Relaxed structures: P6/mmm ThNi2(0001) on Im-3m W(111)

4 cells of ThNi2(0001) on 3 of W(111), with [2-1-10] along [1-21]; the film is strained by −4.8% and −4.8% in the plane and +6.4% along its normal. The learned potential PET-MAD placed the film on the substrate, for up to three pairs of terminations. DFT then relaxed up to 6 Å on each side of the interface, with the rest of the substrate held and the rest of the film rigid, and the same atoms of each slab alone.

The interface (32 Ni, 16 Th and 39 W atoms), relaxed in r2SCAN+rVV10:
87
Lattice="0 7.7376 0 -6.7009 -3.8688 0 0 0 40.32" pbc="T T F"
W -4.463 -0.004 7.216
W -6.696 3.865 7.216
W -2.229 3.865 7.216
W -6.694 1.286 7.947
W -2.227 1.286 7.947
W -4.461 5.154 7.947
W -6.697 -1.295 8.734
W -4.463 2.573 8.734
W -2.229 6.442 8.734
W -4.463 -0.002 9.704
W -6.697 3.867 9.704
W -2.23 3.867 9.704
W -6.698 1.288 10.62
W -2.231 1.288 10.62
W -4.464 5.157 10.62
W -6.699 -1.29 11.53
W -4.465 2.579 11.53
W -2.232 6.447 11.53
W -4.467 0 12.453
W 0 0 12.453
W -2.234 3.869 12.453
W -4.469 -2.576 13.373
W -2.237 1.289 13.38
W 0 5.157 13.374
W -2.238 -1.288 14.275
W -4.47 2.577 14.273
W -0.003 2.58 14.263
W -4.462 0.003 15.235
W -2.238 3.868 15.216
W -0.004 7.734 15.214
W -2.228 1.295 16.082
W -4.474 5.149 16.056
W -0.014 5.161 16.056
W -4.465 2.6 17.017
W -0.021 2.567 16.983
W -2.215 6.439 17.021
W -4.445 0.02 17.907
W -0.013 -0.002 17.978
W -2.247 3.873 17.987
Ni -4.439 -2.517 18.51
Ni -6.621 1.317 18.506
Ni -2.271 1.278 18.597
Ni -6.453 -1.1 19.349
Ni -2.417 -1.28 19.464
Ni -4.562 2.521 19.46
Ni -5.979 -3.23 20.223
Ni -1.331 4.301 20.223
Th -4.349 0.172 21.088
Th -3.823 4.254 21.445
Th -0.567 6.311 21.459
Th -1.069 2.063 21.555
Ni -5.256 -1.608 23.333
Ni -6.37 0.283 23.344
Ni -6.234 -3.588 23.437
Ni -3.044 -1.516 23.38
Ni -5.18 2.149 23.384
Ni -1.829 0.317 23.485
Ni -2.985 2.284 23.483
Ni -1.874 4.29 23.466
Th -4.081 0.335 25.405
Th -0.731 2.27 25.405
Th -4.081 4.204 25.405
Th -0.731 6.138 25.405
Ni -6.315 -3.534 27.406
Ni -5.198 -1.599 27.406
Ni -2.965 -1.599 27.406
Ni -6.315 0.335 27.406
Ni -1.848 0.335 27.406
Ni -5.198 2.27 27.406
Ni -2.965 2.27 27.406
Ni -1.848 4.204 27.406
Th -4.086 0.337 29.34
Th -0.736 2.271 29.34
Th -4.086 4.206 29.34
Th -0.736 6.14 29.34
Ni -6.311 -3.53 31.424
Ni -5.194 -1.597 31.441
Ni -2.96 -1.596 31.424
Ni -6.311 0.338 31.424
Ni -1.843 0.338 31.441
Ni -5.194 2.272 31.441
Ni -2.96 2.273 31.424
Ni -1.843 4.206 31.441
Th -4.08 0.338 33.144
Th -0.73 2.273 33.144
Th -4.08 4.207 33.144
Th -0.73 6.141 33.144

The strained slab of P6/mmm ThNi2(0001) alone (32 Ni and 16 Th atoms), relaxed in r2SCAN+rVV10:
48
Lattice="0 7.7376 0 -6.7009 -3.8688 0 0 0 26.88" pbc="T T F"
Ni -5.309 -2.879 6.524
Ni -5.306 -0.36 6.525
Ni -0.788 -0.263 6.516
Ni -2.96 0.992 6.517
Ni -2.968 3.506 6.524
Ni -0.786 4.769 6.526
Ni -3.017 -1.614 6.642
Ni -5.254 2.25 6.642
Th -0.78 2.263 7.981
Th -4.13 0.338 8.611
Th -4.124 4.209 8.615
Th -0.774 6.138 8.613
Ni -6.367 -3.504 10.535
Ni -5.264 -1.592 10.539
Ni -6.373 0.32 10.535
Ni -1.875 0.363 10.531
Ni -2.984 2.273 10.533
Ni -1.882 4.186 10.541
Ni -3.004 -1.59 10.712
Ni -5.243 2.274 10.713
Th -4.124 0.344 12.568
Th -0.774 2.278 12.568
Th -4.124 4.213 12.568
Th -0.774 6.147 12.568
Ni -6.358 -3.525 14.568
Ni -5.241 -1.591 14.568
Ni -3.008 -1.591 14.568
Ni -6.358 0.344 14.568
Ni -1.891 0.344 14.568
Ni -5.241 2.278 14.568
Ni -3.008 2.278 14.568
Ni -1.891 4.213 14.568
Th -4.13 0.345 16.503
Th -0.779 2.28 16.503
Th -4.13 4.214 16.503
Th -0.779 6.148 16.503
Ni -6.354 -3.522 18.587
Ni -5.237 -1.588 18.604
Ni -3.003 -1.588 18.587
Ni -6.354 0.347 18.587
Ni -1.886 0.346 18.604
Ni -5.237 2.28 18.604
Ni -3.003 2.281 18.587
Ni -1.886 4.215 18.604
Th -4.123 0.347 20.307
Th -0.773 2.281 20.307
Th -4.123 4.216 20.307
Th -0.773 6.15 20.307
